Relaxed structures: Sb(0001) on HfC(001) (rock salt structure)

The metal film is strained to fit the substrate, and the learned potential PET-MAD placed it. DFT then relaxed the substrate's upper half and the film's two nearest planes, with the rest of the film rigid.

The substrate's slab alone (44 C and 44 Hf atoms), relaxed in r2SCAN+rVV10:
88
Lattice="3.2741 3.2741 0 -19.6444 16.3703 0 0 0 29.8264" pbc="T T F"
C -1.637 1.637 5.5
C 1.637 1.637 5.5
C -4.911 4.911 5.5
C -1.637 4.911 5.5
C -8.185 8.185 5.5
C -4.911 8.185 5.5
C -11.459 11.459 5.5
C -8.185 11.459 5.5
C -14.733 14.733 5.5
C -11.459 14.733 5.5
C -14.733 18.007 5.5
Hf 0 0 5.581
Hf -3.274 3.274 5.581
Hf 0 3.274 5.581
Hf -6.548 6.548 5.581
Hf -3.274 6.548 5.581
Hf -9.822 9.822 5.581
Hf -6.548 9.822 5.581
Hf -13.096 13.097 5.581
Hf -9.822 13.097 5.581
Hf -16.37 16.371 5.581
Hf -13.096 16.371 5.581
C 0 0 7.819
Hf -1.637 1.637 7.819
Hf 1.637 1.637 7.819
C -3.274 3.274 7.819
C 0 3.274 7.819
Hf -4.911 4.911 7.819
Hf -1.637 4.911 7.819
C -6.548 6.548 7.819
C -3.274 6.548 7.819
Hf -8.185 8.185 7.819
Hf -4.911 8.185 7.819
C -9.822 9.822 7.819
C -6.548 9.822 7.819
Hf -11.459 11.459 7.819
Hf -8.185 11.459 7.819
C -13.096 13.096 7.819
C -9.822 13.096 7.819
Hf -14.733 14.733 7.819
Hf -11.459 14.733 7.819
C -16.37 16.37 7.819
C -13.096 16.37 7.819
Hf -14.733 18.007 7.819
Hf 0 0 10.104
C -1.637 1.637 10.13
C 1.637 1.637 10.13
Hf -3.274 3.274 10.104
Hf 0 3.274 10.104
C -4.911 4.911 10.13
C -1.637 4.911 10.13
Hf -6.548 6.548 10.104
Hf -3.274 6.548 10.104
C -8.185 8.185 10.13
C -4.911 8.185 10.13
Hf -9.822 9.822 10.104
Hf -6.548 9.822 10.104
C -11.459 11.459 10.13
C -8.185 11.459 10.13
Hf -13.096 13.096 10.104
Hf -9.822 13.096 10.104
C -14.733 14.733 10.13
C -11.459 14.733 10.13
Hf -16.37 16.37 10.104
Hf -13.096 16.37 10.104
C -14.733 18.007 10.13
C 0 0 12.431
Hf -1.637 1.637 12.355
Hf 1.637 1.637 12.355
C -3.274 3.274 12.431
C 0 3.274 12.431
Hf -4.911 4.911 12.355
Hf -1.637 4.911 12.355
C -6.549 6.548 12.431
C -3.274 6.548 12.431
Hf -8.185 8.185 12.355
Hf -4.911 8.185 12.355
C -9.823 9.822 12.431
C -6.549 9.822 12.431
Hf -11.459 11.459 12.355
Hf -8.185 11.459 12.355
C -13.097 13.096 12.431
C -9.823 13.096 12.431
Hf -14.733 14.733 12.355
Hf -11.459 14.733 12.355
C -16.371 16.37 12.431
C -13.097 16.37 12.431
Hf -14.733 18.007 12.355

The strained film alone (42 Sb atoms), relaxed in r2SCAN+rVV10:
42
Lattice="3.2741 3.2741 0 -19.6444 16.3703 0 0 0 29.8264" pbc="T T F"
Sb 1.053 4.291 14.602
Sb -3.157 5.226 14.602
Sb -7.366 6.162 14.602
Sb -8.302 10.371 14.602
Sb -12.511 11.307 14.602
Sb -13.447 15.516 14.602
Sb -17.656 16.451 14.602
Sb 0.231 1.841 16.082
Sb -0.704 6.051 16.082
Sb -4.914 6.986 16.082
Sb -9.123 7.922 16.082
Sb -10.059 12.131 16.082
Sb -14.268 13.067 16.082
Sb -15.204 17.276 16.082
Sb 2.617 2.716 18.363
Sb -1.592 3.651 18.363
Sb -2.528 7.861 18.363
Sb -6.737 8.796 18.363
Sb -10.947 9.732 18.363
Sb -11.882 13.941 18.363
Sb -16.092 14.877 18.363
Sb 0.902 4.431 19.874
Sb -3.307 5.366 19.874
Sb -7.517 6.302 19.874
Sb -8.452 10.511 19.874
Sb -12.662 11.447 19.874
Sb -13.597 15.656 19.874
Sb -17.807 16.592 19.874
Sb 0.123 1.936 22.145
Sb -0.813 6.146 22.145
Sb -5.022 7.081 22.145
Sb -9.232 8.017 22.145
Sb -10.167 12.226 22.145
Sb -14.377 13.162 22.145
Sb -15.312 17.371 22.145
Sb 2.617 2.716 23.655
Sb -1.592 3.651 23.655
Sb -2.528 7.861 23.655
Sb -6.737 8.796 23.655
Sb -10.947 9.732 23.655
Sb -11.882 13.941 23.655
Sb -16.092 14.877 23.655
